Relaxed structures from a DFT study of interstitial C near the interface of SiO2 on the polar faces of 4H-SiC

They can include metastable forms and reference structures, such as a clean host or a free molecule. Learned potentials proposed many of the starting structures, and made any amorphous part.

A periodic cell (C183H16O126Si240, charge -1, net moment 1 μB), relaxed in HSE06:
565
Lattice="10.6704 11.089 0 -11.524 11.089 0 -0.8096 0.6209 25.9901" pbc="T T T"
C 4.06 4.636 0.503
C 3.633 15.72 0.507
C 3.168 7.627 0.63
C -6.591 12.723 0.638
C 2.74 18.709 0.625
C 0.97 5.3 0.725
C -4.938 6.857 0.699
C 6.155 6.865 0.703
C -2.82 9.025 0.701
C 8.271 9.031 0.706
C -3.558 12.132 0.726
C 7.535 12.135 0.739
C 4.508 12.721 0.657
C 0.542 16.387 0.728
C 1.884 2.38 0.754
C -1.086 3.051 0.794
C -1.912 6.065 0.812
C 0.184 8.287 0.812
C -5.791 9.812 0.77
C 5.305 9.817 0.79
C -8.783 10.558 0.75
C 2.319 10.56 0.769
C -0.67 11.198 0.771
C 10.42 11.2 0.767
C 1.461 13.468 0.771
C -1.508 14.139 0.794
C -4.49 14.981 0.77
C 6.606 14.976 0.785
C -2.341 17.156 0.803
C -0.251 19.375 0.798
Si 2.752 5.854 1.172
Si -7.899 13.987 1.225
Si 3.201 13.985 1.243
Si 2.324 16.938 1.175
Si -6.218 8.08 1.323
Si 4.876 8.087 1.338
Si -4.061 10.321 1.265
Si 7.033 10.326 1.281
Si -7.063 11.039 1.347
Si -4.925 13.264 1.338
Si -5.787 16.22 1.291
Si 5.31 16.216 1.298
Si 1.461 19.904 1.333
Si 0.605 3.577 1.385
Si -2.361 4.318 1.399
Si -0.225 6.582 1.444
Si -3.243 7.319 1.353
Si 1.895 8.818 1.352
Si -1.115 9.497 1.383
Si 4.035 11.043 1.372
Si -10.068 11.749 1.375
Si 1.033 11.749 1.391
Si 6.17 13.263 1.361
Si 0.18 14.666 1.395
Si -2.786 15.41 1.387
Si -0.655 17.672 1.439
Si -3.671 18.41 1.352
Si -1.544 20.588 1.381
Si -1.889 12.45 1.498
Si 9.205 12.453 1.505
C 2.751 5.848 3.116
C -7.906 13.99 3.143
C 2.323 16.928 3.123
C -3.221 7.317 3.233
C -6.214 8.062 3.198
C 4.878 8.072 3.22
C 1.906 8.806 3.237
C -4.059 10.307 3.176
C 7.035 10.312 3.196
C -7.064 11.029 3.219
C 4.036 11.035 3.248
C -10.06 11.755 3.247
C -4.926 13.241 3.216
C 6.168 13.238 3.243
C 3.194 13.985 3.167
C -5.795 16.205 3.185
C 5.302 16.197 3.195
C -3.648 18.408 3.233
C 1.469 19.888 3.212
C 0.615 3.607 3.256
C -2.362 4.356 3.268
C -0.221 6.57 3.294
C -1.098 9.519 3.262
C 1.042 11.755 3.267
C -1.917 12.472 3.326
C 9.176 12.476 3.336
C 0.192 14.696 3.268
C -2.787 15.45 3.253
C -0.65 17.659 3.289
C -1.525 20.609 3.259
Si 2.335 4.132 3.802
Si 4.448 6.34 3.822
Si -4.507 8.571 3.831
Si 6.592 8.571 3.839
Si -7.495 9.287 3.827
Si -5.349 11.514 3.832
Si -8.343 12.267 3.828
Si -6.213 14.479 3.819
Si 4.883 14.474 3.847
Si 1.914 15.213 3.825
Si 4.022 17.426 3.821
Si 1.069 18.158 3.848
Si 0.213 1.894 3.921
Si -0.652 4.842 3.896
Si -3.66 5.594 3.858
Si 1.497 7.072 3.854
Si -1.517 7.803 3.892
Si 3.607 9.306 3.871
Si 0.618 10.025 3.886
Si -2.373 10.749 3.898
Si 8.727 10.75 3.903
Si 5.745 11.516 3.867
Si 2.758 12.266 3.862
Si -0.217 12.982 3.925
Si -3.216 13.724 3.868
Si 7.873 13.721 3.896
Si -1.08 15.933 3.893
Si -4.087 16.683 3.852
Si -1.943 18.893 3.891
Si 0.193 21.114 3.876
C 2.33 4.142 5.696
C -3.655 5.596 5.746
C 4.454 6.343 5.725
C 1.494 7.076 5.746
C -4.51 8.567 5.73
C 6.591 8.565 5.736
C -7.499 9.263 5.693
C -5.351 11.503 5.708
C -8.342 12.263 5.714
C -3.206 13.727 5.732
C -6.209 14.476 5.706
C 4.888 14.466 5.744
C 1.917 15.212 5.733
C -4.082 16.685 5.743
C 4.028 17.425 5.721
C 1.064 18.157 5.741
C 0.206 1.898 5.792
C -0.654 4.849 5.772
C -1.514 7.807 5.771
C 3.608 9.303 5.761
C 0.62 10.029 5.776
C -2.377 10.755 5.777
C 8.727 10.755 5.78
C 5.745 11.504 5.755
C 2.757 12.26 5.761
C -0.227 12.984 5.797
C 7.873 13.72 5.773
C -1.081 15.939 5.768
C -1.938 18.897 5.77
C 0.199 21.119 5.769
Si -7.072 10.978 6.283
Si -4.914 13.235 6.306
Si -7.926 14.001 6.319
Si 0.646 3.629 6.382
Si -2.368 4.362 6.376
Si 2.762 5.845 6.38
Si -0.216 6.579 6.373
Si -3.236 7.33 6.364
Si -6.216 8.062 6.364
Si 4.886 8.065 6.373
Si 1.907 8.799 6.392
Si -1.091 9.533 6.402
Si -4.09 10.284 6.395
Si 7.019 10.276 6.398
Si 4.038 11.025 6.393
Si -10.03 11.76 6.402
Si 1.054 11.757 6.406
Si -1.949 12.485 6.387
Si 9.158 12.484 6.388
Si 6.162 13.225 6.379
Si 3.187 13.98 6.388
Si 0.212 14.716 6.382
Si -2.795 15.448 6.37
Si -5.795 16.196 6.359
Si 5.303 16.198 6.361
Si 2.337 16.931 6.381
Si -0.642 17.666 6.372
Si -3.658 18.415 6.365
Si 1.485 19.881 6.382
Si -1.507 20.622 6.401
C -7.081 10.946 8.106
C -0.21 6.585 8.246
C -3.238 7.339 8.237
C -4.908 13.238 8.155
C -7.926 14.01 8.184
C -2.795 15.445 8.247
C -5.796 16.2 8.247
C 5.303 16.199 8.241
C -0.638 17.67 8.245
C -3.659 18.422 8.239
C 0.66 3.628 8.261
C -2.36 4.359 8.251
C 2.762 5.843 8.278
C -6.211 8.063 8.259
C 4.889 8.064 8.266
C -9.186 8.795 8.271
C 1.907 8.8 8.279
C -1.091 9.54 8.283
C -4.093 10.293 8.289
C 7.019 10.28 8.286
C 4.037 11.021 8.286
C -10.027 11.768 8.294
C 1.049 11.76 8.293
C -1.96 12.483 8.261
C 9.16 12.482 8.258
C 6.159 13.214 8.258
C 3.189 13.973 8.283
C 0.217 14.717 8.257
C 2.335 16.929 8.276
C -1.504 20.629 8.282
Si -6.646 12.704 8.588
Si -1.934 6.121 8.825
Si -4.538 14.933 8.837
Si 6.57 14.947 8.835
Si -2.36 17.199 8.827
Si -1.042 3.108 8.851
Si 1.057 5.348 8.914
Si -4.937 6.835 8.889
Si -7.905 7.568 8.917
Si 3.189 7.566 8.918
Si 0.195 8.306 8.902
Si -2.811 9.058 8.907
Si -5.81 9.805 8.922
Si 5.313 9.784 8.922
Si -8.735 10.53 8.911
Si 2.331 10.526 8.915
Si -11.742 11.272 8.912
Si -0.674 11.272 8.91
Si -3.683 12.026 8.928
Si 7.457 12.008 8.916
Si 4.46 12.741 8.938
Si -9.573 13.494 8.935
Si 1.483 13.491 8.923
Si -1.488 14.195 8.852
Si -7.489 15.686 8.917
Si 3.61 15.697 8.915
Si 0.628 16.435 8.909
Si -5.358 17.917 8.894
Si -0.218 19.391 8.9
Si -3.219 20.136 8.903
C -6.727 12.289 10.249
C -1.031 3.096 10.71
C -1.933 6.126 10.671
C -1.471 14.185 10.712
C -4.536 14.932 10.697
C 6.564 14.931 10.683
C -2.359 17.206 10.676
C 1.052 5.35 10.823
C -4.928 6.816 10.784
C -7.902 7.559 10.823
C 3.192 7.581 10.823
C 0.193 8.302 10.791
C -2.804 9.055 10.799
C -5.781 9.744 10.845
C 5.314 9.786 10.823
C -8.777 10.501 10.816
C 2.328 10.532 10.801
C -11.748 11.283 10.801
C -0.675 11.281 10.801
C 7.461 12.011 10.823
C 1.483 13.5 10.826
C -7.497 15.719 10.835
C 3.616 15.693 10.819
C 0.628 16.429 10.814
C -5.355 17.919 10.79
C -0.23 19.378 10.788
C -3.22 20.136 10.795
C -3.677 12.04 10.857
C 4.459 12.739 10.864
C -9.572 13.515 10.859
Si -2.357 4.356 11.089
Si -2.791 15.443 11.108
Si -5.32 5.086 11.386
Si -0.258 6.566 11.397
Si -3.218 7.305 11.385
Si -9.198 8.794 11.43
Si 1.895 8.809 11.417
Si -1.089 9.548 11.396
Si 7.028 10.28 11.436
Si -10.019 11.766 11.418
Si 1.042 11.769 11.405
Si 6.187 13.25 11.446
Si -5.756 16.175 11.402
Si 2.341 16.93 11.45
Si -0.68 17.652 11.391
Si -3.637 18.389 11.386
Si -1.497 20.637 11.391
Si -1.496 1.427 11.452
Si 0.619 3.624 11.466
Si 2.76 5.86 11.462
Si -6.193 8.045 11.478
Si 4.904 8.062 11.463
Si -4.098 10.286 11.45
Si -7.063 10.999 11.503
Si 4.025 11 11.476
Si -1.948 12.521 11.465
C -6.616 12.892 11.531
Si 3.178 13.989 11.495
Si 0.178 14.712 11.453
Si -4.861 13.319 11.644
Si -7.948 14.091 11.697
C -2.355 4.339 12.811
C -2.78 15.418 12.837
C -5.276 5.072 13.267
C -0.286 6.537 13.298
C -3.197 7.269 13.28
C 1.878 8.808 13.289
C -1.081 9.562 13.266
C -4.079 10.28 13.34
C 7.026 10.28 13.325
C -10.033 11.769 13.279
C 1.055 11.77 13.262
C -5.702 16.173 13.293
C -0.705 17.625 13.289
C -3.615 18.361 13.279
C 1.452 19.868 13.308
C -1.5 20.65 13.26
C -1.507 1.453 13.428
C 0.561 3.633 13.425
C 2.776 5.871 13.375
C -6.18 8.033 13.421
C 4.921 8.059 13.404
C 4.026 10.982 13.399
C -1.928 12.546 13.445
C 6.202 13.262 13.377
C 0.145 14.718 13.404
C 2.36 16.938 13.353
C -7.088 10.914 13.486
C 3.162 14.007 13.456
C -4.832 13.288 13.562
C -7.979 14.069 13.636
Si -0.904 4.795 13.844
Si -3.459 5.436 13.785
Si -1.504 7.817 13.843
Si -1.313 15.897 13.841
Si -3.871 16.532 13.804
Si -1.92 18.907 13.838
Si -2.735 2.881 13.867
Si -6.542 6.285 13.923
Si 4.551 6.305 13.931
Si 1.417 7.088 13.897
Si -10.468 10.043 13.885
Si 0.616 10.053 13.882
Si -2.372 10.779 13.935
Si 8.738 10.775 13.924
Si 0.999 18.151 13.897
Si 0.235 1.872 13.998
Si -4.44 8.524 13.96
Si 6.669 8.526 13.954
Si 3.557 9.221 14.027
Si -5.366 11.504 14.009
Si 5.749 11.517 13.961
Si -8.344 12.225 14.001
Si 2.739 12.236 13.956
Si -0.195 12.967 13.988
Si -3.126 13.987 13.96
Si -6.163 14.521 14.044
Si 4.929 14.497 13.954
Si 1.826 15.28 14.034
Si 2.216 4.228 14.118
Si -7.545 9.189 14.08
C -2.38 4.408 15.127
C -2.742 15.544 15.158
H 1.253 7.182 15.343
H 0.84 18.186 15.347
O -1.56 7.943 15.475
O -10.443 10.2 15.533
O 0.67 10.225 15.528
O -1.98 19.033 15.47
O -6.323 6.131 15.555
O 4.768 6.198 15.566
O -4.108 8.551 15.593
O 6.994 8.56 15.586
O 3.323 8.956 15.648
O -2.361 10.508 15.566
O 8.736 10.51 15.556
O -5.466 11.465 15.632
O 5.641 11.531 15.581
O -8.578 12.089 15.634
O 2.531 12.118 15.587
O 5.09 14.698 15.588
O 0.422 1.648 15.662
O 1.878 4.568 15.709
O -7.8 8.859 15.687
O 0.008 12.76 15.651
O -5.976 14.779 15.667
O 1.574 15.556 15.654
Si -2.616 8.997 16.122
Si -3.033 20.088 16.117
H -2.399 4.447 16.212
Si -10.007 11.614 16.228
Si 1.104 11.645 16.212
H -2.735 15.615 16.241
Si 4.75 15.977 16.517
Si -6.368 16.06 16.56
H -0.701 1.76 17.084
Si 2.35 5.186 17.131
O 2.404 6.798 17.125
Si 3.068 8.277 17.11
Si 5.788 11.845 17.142
H -1.128 12.875 17.085
Si 1.969 16.186 17.099
O 2.002 17.797 17.143
Si -8.038 8.205 17.151
Si -5.313 11.819 17.175
O -4.081 12.848 17.335
O 7.021 12.866 17.328
O 3.449 15.62 17.409
O -7.693 15.701 17.411
O -4.839 5.262 17.654
O -2.364 8.939 17.693
O 4.458 12.565 17.74
O -5.309 16.44 17.714
O -2.782 20.027 17.689
O -6.581 8.171 17.841
O 4.527 8.199 17.788
O -9.897 11.467 17.831
O 1.214 11.522 17.817
O -6.642 12.55 17.764
O -1.08 1.556 17.949
O -5.042 10.403 17.926
O 6.052 10.419 17.876
O -1.507 12.67 17.949
O -9.036 9.064 18.098
O 2.094 9.145 18.066
O 1.069 15.624 18.32
O 1.482 4.633 18.38
Si 8.179 13.248 18.385
Si -2.928 13.253 18.384
O -2.39 3.781 18.518
O -2.85 14.876 18.514
Si 5.561 9.078 18.643
O -2.159 6.481 18.718
Si -5.539 9.059 18.679
O -2.603 17.569 18.723
Si -2.719 7.987 18.94
Si -9.634 10.302 18.948
Si 1.473 10.355 18.937
Si -3.152 19.08 18.937
O -4.327 8.066 19.076
Si 4.127 13.304 19.145
O -4.76 19.175 19.055
Si -5.232 5.036 19.248
Si -6.989 13.311 19.151
O -8.55 13.706 19.272
O 2.564 13.673 19.303
Si -5.675 16.144 19.299
O -6.067 14.586 19.423
O 5.046 14.575 19.433
Si -2.414 5.074 19.491
Si -2.854 16.162 19.496
Si 1.876 3.72 19.67
H -6.281 5.935 19.718
O 0.065 10.04 19.654
Si 1.451 14.775 19.656
O -0.372 21.1 19.672
O 7.749 12.549 19.781
O -3.347 12.553 19.783
H -6.721 17.022 19.816
O -6.254 9.546 20.029
O 4.832 9.549 19.991
O -3.89 5.23 20.134
O 0.524 3.01 20.207
O -8.602 10.656 20.17
O 2.499 10.692 20.168
O 0.099 14.076 20.205
O -4.319 16.316 20.168
O -2.045 8.599 20.26
O 4.553 12.244 20.277
O -6.59 12.258 20.301
O -2.493 19.685 20.267
O -1.743 15.932 20.64
O -1.325 4.853 20.656
Si -7.057 10.768 20.685
Si 4.05 10.771 20.671
Si -1.005 9.696 20.811
Si -1.447 20.774 20.825
O 2.438 4.646 20.906
O 1.999 15.739 20.869
Si -0.524 3.602 21.302
O -1.851 10.979 21.314
O 9.238 10.976 21.321
Si -2.852 12.254 21.281
Si 8.242 12.254 21.282
Si -0.946 14.683 21.295
O -1.564 2.461 21.741
O -1.99 13.55 21.745
O 1.05 6.696 21.765
O 0.628 17.784 21.757
O -0.235 9.017 22.064
O -0.68 20.095 22.08
Si 1.647 5.247 22.19
O -6.594 10.694 22.237
O 4.513 10.685 22.221
O -4.178 12.023 22.202
O 6.916 12.028 22.206
Si 1.226 16.332 22.17
O 0.401 4.224 22.5
O -0.018 15.308 22.487
Si 0.194 7.64 22.763
Si -0.232 18.716 22.761
Si -5.474 11.534 23.067
Si 5.62 11.53 23.065
O -1.127 6.799 23.222
O -1.549 17.868 23.214
O 2.522 5.511 23.524
O 2.109 16.58 23.503
O -6.286 12.675 23.841
O 4.794 12.659 23.842
O 1.145 7.931 24.045
O 0.721 18.996 24.043
O -2.267 4.464 24.121
O -2.689 15.547 24.119
O -7.424 14.793 24.222
O 3.692 14.788 24.238
O -1.345 2.034 24.332
O -6.023 5.993 24.314
O -7.163 8.184 24.277
O 3.932 8.186 24.278
O -4.423 8.25 24.287
O -8.729 10.108 24.332
O 2.387 10.122 24.348
O -2.385 10.38 24.348
O -4.928 10.656 24.295
O 6.162 10.653 24.295
O 0.004 11.243 24.348
O -11.103 11.256 24.336
O -1.75 13.122 24.335
O -6.452 17.086 24.317
O -4.851 19.339 24.294
O -2.818 21.469 24.349
O -8.891 12.662 24.359
O 2.199 12.674 24.383
Si -1.508 5.879 24.487
Si -1.932 16.961 24.487
Si -7.848 16.267 24.614
Si 3.252 16.262 24.611
Si -7.446 13.297 24.748
Si -5.779 7.513 24.825
Si 5.315 7.518 24.829
Si -8.659 8.557 24.768
Si 2.439 8.568 24.774
Si -3.781 9.674 24.839
Si 7.31 9.677 24.844
Si 3.653 13.293 24.764
Si -9.602 11.32 24.901
Si 1.501 11.324 24.92
Si -1.46 11.627 24.902
Si 9.627 11.631 24.898
Si -2.304 3.124 25.064
Si -2.717 14.208 25.062
O -0.1 5.671 25.304
O -4.063 13.226 25.342
O -0.526 16.753 25.308
O -2.547 6.762 25.37
O 7.018 13.233 25.353
O -2.969 17.854 25.361
H 0.988 3.011 25.65
H -0.644 8.863 25.708
H -6.627 10.441 25.668
H 4.465 10.451 25.688
H 0.569 14.098 25.667
H -5.266 15.597 25.666
H 5.827 15.582 25.682
H -1.092 19.948 25.695
